Relaxed structures from a DFT study of a free-standing (011) film of 12 cation layers cut from polar orthorhombic (Pca21) HfO2; polar axis c, bare

They can include metastable forms, forms that only their symmetry keeps from distorting, and reference structures, such as a clean host or a free molecule. Many lattices were held, and may come from another functional. Learned potentials proposed many of the starting structures, and made any amorphous part.

A film (24 Hf and 48 O atoms), relaxed in r2SCAN+rVV10:
72
Lattice="5.2247 0 0 0 7.1084 0 0 0 35" pbc="T T F"
O 5.125 1.306 7.014
O 4.099 4.741 7.539
Hf 0.237 3.157 7.775
Hf 5.045 6.665 7.955
O 1.225 5.102 8.133
O 2.155 2.68 8.239
O 3.314 6.829 8.923
Hf 2.869 4.655 9.228
O 4.66 3.01 9.545
O 0.684 0.294 9.578
Hf 2.383 1.365 9.845
O 2.246 3.268 10.616
O 4.07 5.219 11.004
O 1.424 5.414 11.203
Hf 0.294 3.641 11.362
O 3.502 0.901 11.487
Hf 0.087 6.908 11.637
O 0.934 1.62 11.691
O 4.07 3.323 12.848
Hf 2.824 5.166 12.878
Hf 2.505 1.82 13.155
O 1.394 3.67 13.185
O 1.72 6.887 13.341
O 4.471 6.28 13.354
O 3.841 1.49 14.675
Hf 5.063 3.439 14.833
O 1.242 1.804 14.864
O 3.285 4.567 14.914
Hf 0.202 7.08 15.031
O 0.736 5.108 15.435
O 4.074 6.837 16.525
Hf 2.826 1.619 16.638
O 1.489 0.016 16.681
O 4.556 2.833 16.719
Hf 2.49 5.247 16.72
O 1.904 3.299 17.164
O 3.818 5.035 18.294
O 3.36 1.074 18.527
Hf 0.177 3.49 18.542
O 1.212 5.332 18.469
Hf 5.081 6.917 18.464
O 0.769 1.519 18.921
O 4.076 3.26 20.1
O 1.454 3.54 20.248
Hf 2.788 5.134 20.206
Hf 2.469 1.709 20.303
O 4.505 6.388 20.329
O 1.869 6.847 20.706
O 3.796 1.486 21.873
O 1.198 1.764 22.048
Hf 5.051 3.343 22.083
O 3.315 4.568 22.103
Hf 0.148 7.043 22.126
O 0.733 5.074 22.483
O 4.009 6.788 23.642
Hf 2.752 1.599 23.746
Hf 2.413 5.235 23.843
O 1.404 7.088 23.845
O 4.488 2.792 23.952
O 1.811 3.278 24.298
O 3.777 4.971 25.359
O 3.288 1.009 25.648
Hf 5 6.842 25.628
O 1.235 5.32 25.672
Hf 0.069 3.483 25.895
O 0.692 1.498 26.111
Hf 2.719 5.159 27.212
Hf 2.355 1.661 27.277
O 3.842 3.191 27.287
O 4.501 6.136 27.368
O 1.394 3.521 27.514
O 2.091 6.943 27.986

A film (24 Hf and 48 O atoms), relaxed in r2SCAN+rVV10:
72
Lattice="5.2247 0 0 0 7.1084 0 0 0 35" pbc="T T F"
O 5.101 1.309 7.007
O 4.076 4.745 7.532
Hf 0.215 3.16 7.768
Hf 5.022 6.669 7.948
O 1.202 5.105 8.124
O 2.131 2.683 8.232
O 3.291 6.832 8.919
Hf 2.845 4.659 9.22
O 4.638 3.013 9.538
O 0.661 0.296 9.572
Hf 2.359 1.369 9.841
O 2.223 3.273 10.607
O 4.046 5.22 11
O 1.399 5.416 11.197
Hf 0.272 3.641 11.354
O 3.479 0.904 11.483
Hf 0.064 6.911 11.632
O 0.913 1.622 11.682
O 4.047 3.32 12.842
Hf 2.801 5.168 12.866
Hf 2.479 1.815 13.156
O 1.373 3.669 13.178
O 4.445 6.286 13.348
O 1.695 6.886 13.332
O 3.807 1.488 14.681
Hf 5.04 3.435 14.816
O 1.206 1.8 14.858
O 3.265 4.578 14.9
Hf 0.174 7.075 15.033
O 0.713 5.103 15.423
O 4.071 6.843 16.544
O 1.486 0.003 16.665
Hf 2.803 1.608 16.658
O 4.52 2.849 16.71
Hf 2.474 5.243 16.7
O 1.873 3.299 17.146
O 3.787 5.036 18.295
O 1.176 5.311 18.444
O 3.336 1.079 18.545
Hf 0.152 3.484 18.504
Hf 5.073 6.926 18.501
O 0.755 1.545 18.883
O 4.017 3.233 20.084
Hf 2.737 5.163 20.16
O 1.418 3.528 20.266
O 4.449 6.424 20.333
Hf 2.418 1.659 20.35
O 1.747 6.838 20.596
Hf 5.035 3.331 21.915
O 3.703 1.394 21.955
O 3.392 4.794 22.042
O 1.079 1.713 22.064
Hf 0.127 6.928 22.212
O 0.776 4.984 22.466
O 1.758 6.91 23.533
O 4.237 3.085 23.754
Hf 2.76 1.512 23.897
Hf 2.56 5.096 23.861
O 4.25 6.852 24.002
O 1.705 3.255 24.197
Hf 0.084 3.274 25.517
O 1.134 1.306 25.592
O 1.095 5.233 25.594
O 3.721 4.839 25.715
O 3.757 1.654 25.809
Hf 5.003 6.83 26.087
Hf 2.328 1.544 27.297
O 0.951 3.247 27.3
Hf 2.379 4.958 27.279
O 3.521 6.78 27.458
O 1.083 6.854 27.661
O 3.237 3.278 27.993

A film (24 Hf and 48 O atoms), relaxed in r2SCAN+rVV10:
72
Lattice="5.2247 0 0 0 7.1084 0 0 0 35" pbc="T T F"
O 5.134 1.303 6.999
O 4.11 4.737 7.525
Hf 0.248 3.153 7.76
Hf 5.055 6.661 7.938
O 1.236 5.099 8.115
O 2.166 2.677 8.224
O 3.325 6.826 8.909
Hf 2.879 4.652 9.213
O 4.674 3.006 9.531
O 0.696 0.288 9.561
Hf 2.394 1.363 9.83
O 2.26 3.265 10.6
O 4.083 5.214 10.989
O 1.436 5.409 11.187
Hf 0.307 3.635 11.348
O 3.516 0.899 11.47
Hf 0.099 6.903 11.618
O 0.949 1.615 11.671
O 4.084 3.319 12.834
Hf 2.837 5.16 12.862
Hf 2.52 1.814 13.138
O 1.41 3.662 13.169
O 4.48 6.283 13.335
O 1.73 6.882 13.32
O 3.851 1.487 14.663
O 1.252 1.792 14.846
Hf 5.079 3.435 14.824
O 3.302 4.57 14.897
Hf 0.217 7.072 15.008
O 0.755 5.109 15.406
O 4.089 6.828 16.51
Hf 2.835 1.624 16.619
O 1.505 0.001 16.671
O 4.564 2.848 16.705
Hf 2.499 5.226 16.708
O 1.904 3.297 17.121
O 3.819 5.016 18.3
Hf 5.116 6.919 18.4
O 3.414 1.138 18.495
O 1.198 5.295 18.461
Hf 0.185 3.446 18.563
O 0.829 1.501 18.859
O 4.17 3.241 20.17
O 1.548 3.472 20.237
Hf 2.796 5.1 20.181
Hf 2.505 1.643 20.296
O 4.431 6.531 20.261
O 1.846 6.816 20.612
O 1.049 1.594 21.976
O 3.683 1.561 22.02
Hf 0.053 6.942 22.04
O 3.46 4.748 22.064
Hf 5.108 3.333 22.239
O 0.836 5.12 22.331
O 3.97 6.763 23.645
O 1.566 3.246 23.672
Hf 2.59 1.551 23.775
Hf 2.432 5.084 23.809
O 4.111 3.186 24.047
O 1.375 6.96 23.957
O 0.897 4.962 25.501
Hf 5.051 6.861 25.484
O 3.43 1.194 25.69
O 0.805 1.665 25.686
O 3.511 5.269 25.726
Hf 4.837 3.337 26.064
Hf 2.116 5.156 27.245
Hf 2.154 1.416 27.265
O 0.732 6.784 27.262
O 3.32 3.222 27.371
O 0.893 3.456 27.644
O 3.016 6.865 28.001

A film (24 Hf and 48 O atoms), relaxed in r2SCAN+rVV10:
72
Lattice="5.2247 0 0 0 7.1084 0 0 0 35" pbc="T T F"
O 0.031 1.245 7.02
O 3.689 5.009 7.728
Hf 4.638 3.033 7.781
O 2.844 2.27 7.867
Hf 5.106 6.568 7.867
O 0.937 4.807 8.021
O 1.289 7.074 9.31
Hf 2.45 5.265 9.391
O 3.896 7 9.375
O 4.596 2.668 9.689
Hf 2.58 1.61 9.751
O 1.944 3.445 10.135
O 3.929 5.081 11.006
Hf 5.088 6.971 11.244
O 1.32 5.472 11.318
Hf 0.235 3.608 11.378
O 3.45 1.052 11.538
O 0.966 1.547 11.558
O 4.089 3.306 12.902
Hf 2.842 5.203 12.981
O 1.45 3.604 13.099
O 4.603 6.365 13.136
Hf 2.496 1.764 13.216
O 1.935 6.888 13.598
O 3.838 1.513 14.723
O 1.203 1.808 14.89
Hf 5.076 3.414 14.855
O 3.342 4.642 14.91
Hf 0.203 7.054 14.954
O 0.766 5.099 15.377
O 4.087 6.836 16.506
O 1.471 0.014 16.672
Hf 2.816 1.612 16.655
O 4.532 2.869 16.737
Hf 2.497 5.278 16.722
O 1.898 3.319 17.127
O 3.828 5.054 18.289
Hf 5.097 6.929 18.433
O 3.371 1.069 18.527
Hf 0.191 3.506 18.539
O 1.229 5.343 18.468
O 0.79 1.534 18.898
O 4.088 3.267 20.089
O 1.468 3.553 20.246
Hf 2.808 5.15 20.201
Hf 2.482 1.72 20.302
O 4.531 6.397 20.315
O 1.89 6.859 20.708
O 3.813 1.498 21.866
O 1.213 1.774 22.041
Hf 5.067 3.353 22.076
O 3.334 4.579 22.095
Hf 0.163 7.05 22.115
O 0.749 5.084 22.48
O 4.024 6.799 23.633
Hf 2.769 1.608 23.74
Hf 2.43 5.246 23.836
O 1.419 7.099 23.839
O 4.507 2.801 23.943
O 1.829 3.289 24.294
O 3.797 4.981 25.35
O 3.307 1.017 25.641
Hf 5.019 6.852 25.618
O 1.255 5.332 25.666
Hf 0.089 3.494 25.887
O 0.711 1.507 26.104
Hf 2.74 5.17 27.204
Hf 2.374 1.671 27.27
O 3.861 3.2 27.278
O 4.522 6.145 27.358
O 1.414 3.531 27.507
O 2.113 6.953 27.98

A film (24 Hf and 48 O atoms), relaxed in r2SCAN+rVV10:
72
Lattice="5.2247 0 0 0 7.1084 0 0 0 34.3" pbc="T T F"
O 0.761 1.552 7.044
O 3.191 1.552 6.981
O 0.761 5.107 7.044
O 3.191 5.107 6.981
Hf 2.051 3.329 7.379
Hf 2.051 6.884 7.379
Hf 4.601 1.552 8.511
Hf 4.601 5.106 8.511
O 3.481 3.33 8.786
O 3.481 6.884 8.787
O 0.766 3.329 8.928
O 0.766 6.884 8.928
O 4.932 1.552 10.648
O 4.932 5.107 10.648
O 2.223 1.552 10.783
O 2.223 5.107 10.783
Hf 1.187 3.33 11
Hf 1.187 6.884 11
Hf 3.693 1.553 12.281
Hf 3.693 5.107 12.281
O 2.648 3.33 12.506
O 2.648 6.884 12.506
O 5.163 3.329 12.597
O 5.163 6.883 12.597
O 4.175 1.553 14.349
O 4.175 5.107 14.349
O 1.476 1.552 14.453
O 1.476 5.106 14.453
Hf 0.442 3.329 14.651
Hf 0.442 6.883 14.651
Hf 2.942 1.552 15.978
Hf 2.942 5.106 15.978
O 1.906 3.329 16.179
O 1.906 6.883 16.179
O 4.433 3.329 16.272
O 4.433 6.883 16.272
O 3.457 1.552 18.028
O 3.457 5.106 18.028
O 0.76 1.552 18.121
O 0.76 5.106 18.121
Hf 4.947 3.329 18.322
Hf 4.947 6.883 18.322
Hf 2.222 1.552 19.649
Hf 2.222 5.106 19.649
O 1.188 3.329 19.847
O 1.189 6.883 19.847
O 3.714 3.328 19.95
O 3.714 6.883 19.95
O 2.727 1.552 21.702
O 2.727 5.106 21.702
O 0.017 1.551 21.793
O 0.017 5.105 21.793
Hf 4.197 3.328 22.018
Hf 4.197 6.882 22.018
Hf 1.477 1.551 23.299
Hf 1.477 5.105 23.299
O 0.443 3.328 23.516
O 0.443 6.883 23.516
O 2.958 3.328 23.651
O 2.958 6.882 23.651
O 1.897 1.551 25.371
O 1.897 5.106 25.371
O 4.406 1.551 25.512
O 4.406 5.105 25.512
Hf 3.284 3.328 25.788
Hf 3.284 6.883 25.788
Hf 0.61 1.551 26.92
Hf 0.61 5.105 26.92
O 1.897 3.328 27.254
O 4.692 3.328 27.319
O 1.897 6.883 27.254
O 4.692 6.882 27.319
